Relaxed structures: P63mc CdS(10-10) on P63mc InN(0001)A

3 cells of CdS(10-10) on 8 of InN(0001)A, with [0001] along [11-20]; the film is strained by +4.7% and −1.5% in the plane and −1.5% along its normal. The learned potential PET-MAD placed the film on the substrate, for up to three pairs of terminations. DFT then relaxed up to 6 Å on each side of the interface, with the rest of the substrate held and the rest of the film rigid, and the same atoms of each slab alone.

The strained slab of P63mc CdS(10-10) alone (36 Cd and 36 S atoms), relaxed in r2SCAN+rVV10:
72
Lattice="7.0808 0 0 0 12.2644 0 0 0 33.6" pbc="T T F"
S 5.654 2.165 7.259
S 5.657 6.252 7.26
S 5.654 10.344 7.261
Cd 0.878 2.169 7.976
Cd 0.88 6.257 7.975
Cd 0.877 10.345 7.978
Cd 4.857 0.123 8.463
Cd 4.859 4.21 8.463
Cd 4.86 8.296 8.463
S 2.219 0.126 8.556
S 2.221 4.214 8.555
S 2.222 8.302 8.556
S 5.822 0.118 10.886
S 5.822 4.205 10.887
S 5.823 8.294 10.887
Cd 1.309 0.125 10.964
Cd 1.31 4.213 10.963
Cd 1.31 8.301 10.963
S 2.319 2.17 12.077
Cd 4.898 2.158 12.078
Cd 4.898 6.247 12.078
S 2.319 6.258 12.077
S 2.319 10.347 12.077
Cd 4.898 10.335 12.078
Cd 1.358 2.162 14.436
S 5.86 2.167 14.438
Cd 1.358 6.25 14.436
S 5.86 6.255 14.438
Cd 1.358 10.338 14.436
S 5.86 10.343 14.438
S 2.319 0.126 15.616
Cd 4.898 0.114 15.618
S 2.319 4.215 15.616
Cd 4.898 4.202 15.618
S 2.319 8.303 15.616
Cd 4.898 8.291 15.618
Cd 1.358 0.118 17.976
S 5.86 0.123 17.978
Cd 1.358 4.206 17.976
S 5.86 4.211 17.978
Cd 1.358 8.294 17.976
S 5.86 8.299 17.978
S 2.319 2.17 19.156
Cd 4.898 2.158 19.157
Cd 4.898 6.247 19.157
S 2.319 6.258 19.156
S 2.319 10.347 19.156
Cd 4.898 10.335 19.157
Cd 1.358 2.162 21.515
S 5.86 2.167 21.517
Cd 1.358 6.25 21.515
S 5.86 6.255 21.517
Cd 1.358 10.338 21.515
S 5.86 10.343 21.517
Cd 4.85 0.121 22.63
Cd 4.85 4.21 22.63
Cd 4.85 8.298 22.63
S 2.283 0.12 22.712
S 2.283 4.208 22.712
S 2.283 8.296 22.712
S 5.758 0.123 25.041
S 5.758 4.212 25.041
S 5.758 8.3 25.041
Cd 1.315 0.121 25.132
Cd 1.315 4.209 25.132
Cd 1.315 8.297 25.132
Cd 4.412 2.167 25.622
Cd 4.412 6.255 25.622
Cd 4.412 10.343 25.622
S 2.108 2.165 26.341
S 2.108 6.254 26.341
S 2.108 10.342 26.341

The interface (36 Cd, 64 In, 64 N and 36 S atoms), relaxed in r2SCAN+rVV10:
200
Lattice="7.0808 0 0 0 12.2644 0 0 0 57.6" pbc="T T F"
In 5.3 1.017 6.856
In 1.76 7.149 6.856
N 5.31 1.019 9.047
N 1.769 7.151 9.047
N 1.77 1.018 9.261
N 3.542 4.084 9.261
N 7.08 4.084 9.256
N 5.31 7.15 9.261
N 0.002 10.217 9.261
N 3.539 10.216 9.256
In 0.01 2.048 9.723
In 3.529 2.047 9.727
In 1.77 5.094 9.725
In 5.311 5.106 9.669
In 3.55 8.18 9.723
In 7.07 8.179 9.727
In 1.771 11.238 9.669
In 5.311 11.226 9.725
N 3.55 2.038 11.927
N 7.071 2.038 11.924
N 1.77 5.12 11.926
N 5.31 5.11 11.91
N 0.009 8.171 11.927
N 3.531 8.17 11.924
N 1.77 11.242 11.91
N 5.311 11.252 11.926
In 1.77 1.017 12.544
In 3.545 4.089 12.544
In 7.077 4.089 12.544
In 5.311 7.149 12.544
In 0.004 10.221 12.544
In 3.537 10.221 12.544
In 5.311 1.021 12.575
In 1.771 7.153 12.575
N 1.77 1.022 14.732
N 5.311 1.022 14.732
N 0 4.088 14.732
N 3.54 4.088 14.732
N 1.77 7.154 14.732
N 5.311 7.154 14.732
N 0 10.22 14.732
N 3.54 10.22 14.732
In 0 2.044 15.427
In 3.54 2.044 15.427
In 1.77 5.11 15.427
In 5.311 5.11 15.427
In 0 8.176 15.427
In 3.54 8.176 15.427
In 1.77 11.242 15.427
In 5.311 11.242 15.427
N 0 2.044 17.594
N 3.54 2.044 17.594
N 1.77 5.11 17.594
N 5.311 5.11 17.594
N 0 8.176 17.594
N 3.54 8.176 17.594
N 1.77 11.242 17.594
N 5.311 11.242 17.594
In 1.77 1.022 18.288
In 5.311 1.022 18.288
In 0 4.088 18.288
In 3.54 4.088 18.288
In 1.77 7.154 18.288
In 5.311 7.154 18.288
In 0 10.22 18.288
In 3.54 10.22 18.288
N 1.77 1.022 20.456
N 5.311 1.022 20.456
N 0 4.088 20.456
N 3.54 4.088 20.456
N 1.77 7.154 20.456
N 5.311 7.154 20.456
N 0 10.22 20.456
N 3.54 10.22 20.456
In 0 2.044 21.15
In 3.54 2.044 21.15
In 1.77 5.11 21.15
In 5.311 5.11 21.15
In 0 8.176 21.15
In 3.54 8.176 21.15
In 1.77 11.242 21.15
In 5.311 11.242 21.15
N 0 2.044 23.317
N 3.54 2.044 23.317
N 1.77 5.11 23.317
N 5.311 5.11 23.317
N 0 8.176 23.317
N 3.54 8.176 23.317
N 1.77 11.242 23.317
N 5.311 11.242 23.317
In 1.77 1.022 24.011
In 5.311 1.022 24.011
In 0 4.088 24.011
In 3.54 4.088 24.011
In 1.77 7.154 24.011
In 5.311 7.154 24.011
In 0 10.22 24.011
In 3.54 10.22 24.011
N 5.303 1.033 26.14
N 1.827 1.02 26.188
N 3.521 4.108 26.207
N 7.066 4.076 26.18
N 1.76 7.148 26.182
N 5.318 7.163 26.18
N 3.535 10.168 26.192
N 7.067 10.26 26.167
In 7.078 2.002 26.844
In 5.313 5.125 26.834
In 1.779 11.231 26.801
In 3.603 2.058 26.931
In 1.726 5.118 26.899
In 3.535 8.119 26.908
In 0.005 8.213 26.854
In 5.282 11.284 26.864
N 0.047 1.948 28.95
N 7.054 8.33 28.976
N 5.211 11.294 28.984
N 3.615 2.114 29.125
N 1.649 5.097 29.104
N 5.308 5.139 29.053
N 3.565 8.076 29.126
N 1.797 11.229 29.068
In 1.851 1.062 29.402
In 3.487 4.153 29.491
In 3.583 10.149 29.451
In 6.977 10.371 29.547
In 6.993 3.921 29.573
In 5.413 7.188 29.716
Cd 1.665 7.186 29.842
S 6.75 7.075 31.887
S 6.874 11.108 32.029
S 6.844 3.171 32.054
Cd 2.186 3.132 32.497
Cd 2.207 11.122 32.468
Cd 5.883 0.998 32.816
S 3.28 5.279 32.792
S 3.309 8.987 32.801
S 3.334 0.997 32.996
Cd 5.817 9.051 33.12
Cd 5.764 5.182 33.177
Cd 2.462 5.135 35.225
Cd 2.468 9.138 35.219
S 6.881 0.993 35.254
Cd 2.35 1 35.429
S 6.966 5.081 35.406
S 6.964 9.167 35.383
S 3.387 3.046 36.481
Cd 5.967 3.034 36.483
S 3.387 7.134 36.481
Cd 5.967 7.122 36.483
S 3.387 11.223 36.481
Cd 5.967 11.21 36.483
Cd 2.427 3.038 38.84
S 6.929 3.043 38.843
Cd 2.427 7.126 38.84
S 6.929 7.131 38.843
Cd 2.427 11.214 38.84
S 6.929 11.219 38.843
S 3.387 1.002 40.021
Cd 5.967 0.99 40.022
S 3.387 5.09 40.021
Cd 5.967 5.078 40.022
S 3.387 9.178 40.021
Cd 5.967 9.167 40.022
Cd 2.427 0.994 42.38
S 6.929 0.999 42.382
Cd 2.427 5.082 42.38
S 6.929 5.087 42.382
Cd 2.427 9.17 42.38
S 6.929 9.175 42.382
S 3.387 3.046 43.56
Cd 5.967 3.034 43.562
S 3.387 7.134 43.56
Cd 5.967 7.122 43.562
S 3.387 11.223 43.56
Cd 5.967 11.21 43.562
Cd 2.427 3.038 45.92
S 6.929 3.043 45.922
Cd 2.427 7.126 45.92
S 6.929 7.131 45.922
Cd 2.427 11.214 45.92
S 6.929 11.219 45.922
Cd 5.919 0.997 47.035
Cd 5.919 5.085 47.035
Cd 5.919 9.174 47.035
S 3.351 0.996 47.116
S 3.351 5.084 47.116
S 3.351 9.172 47.116
S 6.827 0.999 49.446
S 6.827 5.087 49.446
S 6.826 9.175 49.446
Cd 2.384 0.997 49.536
Cd 2.384 5.085 49.536
Cd 2.384 9.173 49.536
Cd 5.48 3.042 50.027
Cd 5.48 7.13 50.027
Cd 5.48 11.219 50.027
S 3.176 3.041 50.746
S 3.176 7.129 50.746
S 3.176 11.218 50.746
